Relaxed crystal structures

Ba2PbThO6 (R-3), relaxed in r2SCAN:
{"group": "R-3", "cell": {"a": 6.251, "c": 15.094}, "sites": [["Ba", "6c", 0, 0, 0.2477], ["Pb", "3a", 0, 0, 0], ["Th", "3b", 0, 0, 0.5], ["O", "18f", 0.0097, 0.4408, 0.7491]]}

Ba2ThPoO6 (R-3), relaxed in r2SCAN:
{"group": "R-3", "cell": {"a": 6.332, "c": 15.267}, "sites": [["Ba", "6c", 0, 0, 0.2478], ["Po", "3a", 0, 0, 0], ["Th", "3b", 0, 0, 0.5], ["O", "18f", 0.0055, 0.4267, 0.7501]]}

Ba2HgWO6 (R-3), relaxed in r2SCAN:
{"group": "R-3", "cell": {"a": 6.016, "c": 14.438}, "sites": [["Ba", "6c", 0, 0, 0.2504], ["Hg", "3a", 0, 0, 0], ["W", "3b", 0, 0, 0.5], ["O", "18f", -0.0372, 0.4311, 0.7568]]}

Ba2ThTeO6 (R-3), relaxed in r2SCAN:
{"group": "R-3", "cell": {"a": 6.274, "c": 15.102}, "sites": [["Ba", "6c", 0, 0, 0.2479], ["Te", "3a", 0, 0, 0], ["Th", "3b", 0, 0, 0.5], ["O", "18f", 0.0094, 0.4353, 0.7489]]}
